Relaxed crystal structures

Ga3Al2As5 (C2), relaxed in r2SCAN:
{"group": "C2", "cell": {"a": 12.677, "b": 5.673, "c": 8.964, "beta": 134.97}, "sites": [["Ga", "2a", 0, 0, 0], ["Al", "4c", 0.4, -0.0007, 0.2001], ["Ga", "4c", 0.7998, -0.0002, 0.4001], ["As", "4c", 0.2001, 0.2498, 0.1], ["As", "4c", 0.5998, 0.2498, 0.2999], ["As", "2b", 0, 0.2497, 0.5]]}

Ga3Al2SbAs4 (C2), relaxed in r2SCAN:
{"group": "C2", "cell": {"a": 12.891, "b": 5.769, "c": 9.119, "beta": 135.02}, "sites": [["Ga", "2a", 0, 0, 0], ["Al", "4c", 0.3946, 0.0163, 0.1849], ["Ga", "4c", 0.7917, -0.0152, 0.3967], ["As", "4c", 0.1963, 0.2508, 0.097], ["As", "4c", 0.5999, 0.2496, 0.2963], ["Sb", "2b", 0, 0.2498, 0.5]]}

Ga3Al2As5 (Imm2), relaxed in r2SCAN:
{"group": "Imm2", "cell": {"a": 4.011, "b": 20.05, "c": 5.67}, "sites": [["Ga", "2a", 0, 0, 0], ["Al", "4d", 0, 0.2, -0.0019], ["Ga", "4d", 0, 0.4003, -0.0008], ["As", "4d", 0, 0.1001, 0.249], ["As", "4d", 0, 0.3, 0.2487], ["As", "2b", 0, 0.5, 0.2499]]}

Ga3Al2As5 (I-4m2), relaxed in r2SCAN:
{"group": "I-4m2", "cell": {"a": 4.014, "c": 28.308}, "sites": [["Ga", "2a", 0, 0, 0], ["Al", "4e", 0, 0, 0.1999], ["Ga", "4e", 0, 0, 0.4002], ["As", "4f", 0, 0.5, 0.0499], ["As", "2c", 0, 0.5, 0.25], ["As", "4f", 0, 0.5, 0.6499]]}

Ga3Al2As5 (Cm), relaxed in r2SCAN:
{"group": "Cm", "cell": {"a": 13.3, "b": 4.014, "c": 9.822, "beta": 119.57}, "sites": [["Ga", "2a", 0, 0, 0], ["Ga", "2a", 0.7994, 0, 0.1995], ["Ga", "2a", 0.5996, 0, 0.3989], ["Al", "2a", 0.3998, 0, 0.5991], ["Al", "2a", 0.1999, 0, 0.7991], ["As", "2a", -0.0006, 0, 0.2494], ["As", "2a", 0.7998, 0, 0.4498], ["As", "2a", 0.5999, 0, 0.6495], ["As", "2a", 0.3999, 0, 0.8494], ["As", "2a", 0.1997, 0, 0.0492]]}
